Relaxed structures: Fe15Pd

One point defect at a time was put into Fe15Pd: Fe vacancy (site 1 of 4); Pd-on-Fe antisite (site 1 of 4); Pd-on-Fe antisite (site 4 of 4). The perfect cell has 32 atoms. Its lattice was held, and the atoms relaxed.

Fe15Pd (Pm-3m), spin-polarized, relaxed in LDA (our DFT code):
{"group": "Pm-3m", "cell": {"a": 5.561}, "sites": [["Fe", "1a", 0, 0, 0], ["Fe", "3c", 0, 0.5, 0.5], ["Fe", "3d", 0, 0, 0.5], ["Fe", "8g", 0.2433, 0.2433, 0.2433], ["Pd", "1b", 0.5, 0.5, 0.5]]}

Fe15Pd (Pm-3m), spin-polarized, relaxed in r2SCAN+rVV10 (our DFT code):
{"group": "Pm-3m", "cell": {"a": 5.746}, "sites": [["Fe", "1a", 0, 0, 0], ["Fe", "3c", 0, 0.5, 0.5], ["Fe", "3d", 0, 0, 0.5], ["Fe", "8g", 0.2456, 0.2456, 0.2456], ["Pd", "1b", 0.5, 0.5, 0.5]]}

A neutral Fe vacancy (site 1 of 4) in Fe15Pd (Pm-3m), 32-atom cell, spin-polarized, relaxed in r2SCAN (our DFT code):
{"group": "Fm-3m", "cell": {"a": 11.53}, "sites": [["Fe", "4b", 0, 0, 0.5], ["Fe", "24d", 0, 0.25, 0.25], ["Fe", "24e", 0, 0, 0.2547], ["Fe", "32f", 0.1163, 0.1163, 0.1163], ["Fe", "32f", 0.1242, 0.1242, 0.3758], ["Pd", "8c", 0.25, 0.25, 0.25]]}

A neutral Fe vacancy (site 1 of 4) in Fe15Pd (Pm-3m), 32-atom cell, spin-polarized, relaxed in PBEsol (GPAW):
{"group": "Fm-3m", "cell": {"a": 11.345}, "sites": [["Fe", "4b", 0, 0, 0.5], ["Fe", "24d", 0, 0.25, 0.25], ["Fe", "24e", 0, 0, 0.2512], ["Fe", "32f", 0.1185, 0.1185, 0.1185], ["Fe", "32f", 0.1225, 0.1225, 0.3775], ["Pd", "8c", 0.25, 0.25, 0.25]]}

A neutral Fe vacancy (site 1 of 4) in Fe15Pd (Pm-3m), 32-atom cell, spin-polarized, relaxed in LDA (our DFT code):
{"group": "Fm-3m", "cell": {"a": 11.121}, "sites": [["Fe", "4b", 0, 0, 0.5], ["Fe", "24d", 0, 0.25, 0.25], ["Fe", "24e", 0, 0, 0.2505], ["Fe", "32f", 0.1184, 0.1184, 0.1184], ["Fe", "32f", 0.1219, 0.1219, 0.3781], ["Pd", "8c", 0.25, 0.25, 0.25]]}

A neutral Fe vacancy (site 1 of 4) in Fe15Pd (Pm-3m), 32-atom cell, spin-polarized, relaxed in r2SCAN+rVV10 (our DFT code):
{"group": "Fm-3m", "cell": {"a": 11.492}, "sites": [["Fe", "4b", 0, 0, 0.5], ["Fe", "24d", 0, 0.25, 0.25], ["Fe", "24e", 0, 0, 0.2547], ["Fe", "32f", 0.1164, 0.1164, 0.1164], ["Fe", "32f", 0.1241, 0.1241, 0.3759], ["Pd", "8c", 0.25, 0.25, 0.25]]}

A neutral Pd-on-Fe antisite (site 1 of 4) in Fe15Pd (Pm-3m), 32-atom cell, spin-polarized, relaxed in r2SCAN (our DFT code):
{"group": "Fm-3m", "cell": {"a": 11.53}, "sites": [["Fe", "4b", 0, 0, 0.5], ["Fe", "24d", 0, 0.25, 0.25], ["Fe", "24e", 0, 0, 0.251], ["Fe", "32f", 0.1222, 0.1222, 0.3778], ["Fe", "32f", 0.1255, 0.1255, 0.1255], ["Pd", "4a", 0, 0, 0], ["Pd", "8c", 0.25, 0.25, 0.25]]}

A neutral Pd-on-Fe antisite (site 1 of 4) in Fe15Pd (Pm-3m), 32-atom cell, spin-polarized, relaxed in PBEsol (GPAW):
{"group": "Fm-3m", "cell": {"a": 11.345}, "sites": [["Fe", "4b", 0, 0, 0.5], ["Fe", "24d", 0, 0.25, 0.25], ["Fe", "24e", 0, 0, 0.2499], ["Fe", "32f", 0.1219, 0.1219, 0.3781], ["Fe", "32f", 0.1254, 0.1254, 0.1254], ["Pd", "4a", 0, 0, 0], ["Pd", "8c", 0.25, 0.25, 0.25]]}

A neutral Pd-on-Fe antisite (site 1 of 4) in Fe15Pd (Pm-3m), 32-atom cell, spin-polarized, relaxed in LDA (our DFT code):
{"group": "Fm-3m", "cell": {"a": 11.121}, "sites": [["Fe", "4b", 0, 0, 0.5], ["Fe", "24d", 0, 0.25, 0.25], ["Fe", "24e", 0, 0, 0.2492], ["Fe", "32f", 0.1212, 0.1212, 0.3788], ["Fe", "32f", 0.1256, 0.1256, 0.1256], ["Pd", "4a", 0, 0, 0], ["Pd", "8c", 0.25, 0.25, 0.25]]}

A neutral Pd-on-Fe antisite (site 1 of 4) in Fe15Pd (Pm-3m), 32-atom cell, spin-polarized, relaxed in r2SCAN+rVV10 (our DFT code):
{"group": "Fm-3m", "cell": {"a": 11.492}, "sites": [["Fe", "4b", 0, 0, 0.5], ["Fe", "24d", 0, 0.25, 0.25], ["Fe", "24e", 0, 0, 0.2509], ["Fe", "32f", 0.1223, 0.1223, 0.3777], ["Fe", "32f", 0.1255, 0.1255, 0.1255], ["Pd", "4a", 0, 0, 0], ["Pd", "8c", 0.25, 0.25, 0.25]]}

A neutral Pd-on-Fe antisite (site 4 of 4) in Fe15Pd (Pm-3m), 32-atom cell, spin-polarized, relaxed in r2SCAN (our DFT code) (doubtful: the result may have an error that comes from the set-up or the analysis):
{"group": "R3m", "cell": {"a": 8.153, "c": 19.971}, "sites": [["Fe", "3a", 0, 0, 0.0031], ["Fe", "3a", 0, 0, 0.123], ["Fe", "3a", 0, 0, 0.3767], ["Fe", "3a", 0, 0, 0.4995], ["Fe", "3a", 0, 0, 0.6229], ["Fe", "9b", 0.0012, 0.5006, 0.9999], ["Fe", "9b", 0.0039, 0.502, 0.6261], ["Fe", "9b", 0.0055, 0.5027, 0.1253], ["Fe", "9b", 0.0081, 0.504, 0.2508], ["Fe", "9b", 0.1671, 0.3342, 0.0835], ["Fe", "9b", 0.1688, 0.3375, 0.8325], ["Fe", "9b", 0.1698, 0.3396, 0.2075], ["Fe", "9b", 0.1704, 0.3408, 0.7076], ["Pd", "3a", 0, 0, 0.2498], ["Pd", "3a", 0, 0, 0.7472], ["Pd", "3a", 0, 0, 0.8783]]}

A neutral Pd-on-Fe antisite (site 4 of 4) in Fe15Pd (Pm-3m), 32-atom cell, spin-polarized, relaxed in PBEsol (GPAW) (doubtful: the result may have an error that comes from the set-up or the analysis):
{"group": "R3m", "cell": {"a": 8.022, "c": 19.651}, "sites": [["Fe", "3a", 0, 0, 0.0033], ["Fe", "3a", 0, 0, 0.1232], ["Fe", "3a", 0, 0, 0.3779], ["Fe", "3a", 0, 0, 0.4989], ["Fe", "3a", 0, 0, 0.6217], ["Fe", "9b", 0.001, 0.5005, 0], ["Fe", "9b", 0.0056, 0.5028, 0.126], ["Fe", "9b", 0.0072, 0.5036, 0.6262], ["Fe", "9b", 0.0091, 0.5045, 0.2509], ["Fe", "9b", 0.1668, 0.3335, 0.0834], ["Fe", "9b", 0.1699, 0.3399, 0.8321], ["Fe", "9b", 0.1702, 0.3404, 0.2074], ["Fe", "9b", 0.171, 0.342, 0.7074], ["Pd", "3a", 0, 0, 0.2506], ["Pd", "3a", 0, 0, 0.7462], ["Pd", "3a", 0, 0, 0.878]]}

A neutral Pd-on-Fe antisite (site 4 of 4) in Fe15Pd (Pm-3m), 32-atom cell, spin-polarized, relaxed in LDA (our DFT code) (doubtful: the result may have an error that comes from the set-up or the analysis):
{"group": "R3m", "cell": {"a": 7.864, "c": 19.263}, "sites": [["Fe", "3a", 0, 0, 0.004], ["Fe", "3a", 0, 0, 0.1222], ["Fe", "3a", 0, 0, 0.379], ["Fe", "3a", 0, 0, 0.4992], ["Fe", "3a", 0, 0, 0.621], ["Fe", "9b", 0.0022, 0.5011, 0.9999], ["Fe", "9b", 0.0057, 0.5028, 0.1266], ["Fe", "9b", 0.0114, 0.5057, 0.6264], ["Fe", "9b", 0.0116, 0.5058, 0.2512], ["Fe", "9b", 0.1675, 0.335, 0.0833], ["Fe", "9b", 0.1706, 0.3412, 0.2069], ["Fe", "9b", 0.1718, 0.3436, 0.7073], ["Fe", "9b", 0.1721, 0.3442, 0.8317], ["Pd", "3a", 0, 0, 0.2515], ["Pd", "3a", 0, 0, 0.7451], ["Pd", "3a", 0, 0, 0.878]]}

A neutral Pd-on-Fe antisite (site 4 of 4) in Fe15Pd (Pm-3m), 32-atom cell, spin-polarized, relaxed in r2SCAN+rVV10 (our DFT code) (doubtful: the result may have an error that comes from the set-up or the analysis):
{"group": "R3m", "cell": {"a": 8.126, "c": 19.905}, "sites": [["Fe", "3a", 0, 0, 0.003], ["Fe", "3a", 0, 0, 0.123], ["Fe", "3a", 0, 0, 0.3767], ["Fe", "3a", 0, 0, 0.4995], ["Fe", "3a", 0, 0, 0.6229], ["Fe", "9b", 0.0012, 0.5006, 0.9999], ["Fe", "9b", 0.004, 0.502, 0.626], ["Fe", "9b", 0.0054, 0.5027, 0.1253], ["Fe", "9b", 0.008, 0.504, 0.2508], ["Fe", "9b", 0.1671, 0.3342, 0.0835], ["Fe", "9b", 0.1688, 0.3375, 0.8326], ["Fe", "9b", 0.1698, 0.3396, 0.2075], ["Fe", "9b", 0.1704, 0.3408, 0.7076], ["Pd", "3a", 0, 0, 0.2498], ["Pd", "3a", 0, 0, 0.7472], ["Pd", "3a", 0, 0, 0.8783]]}
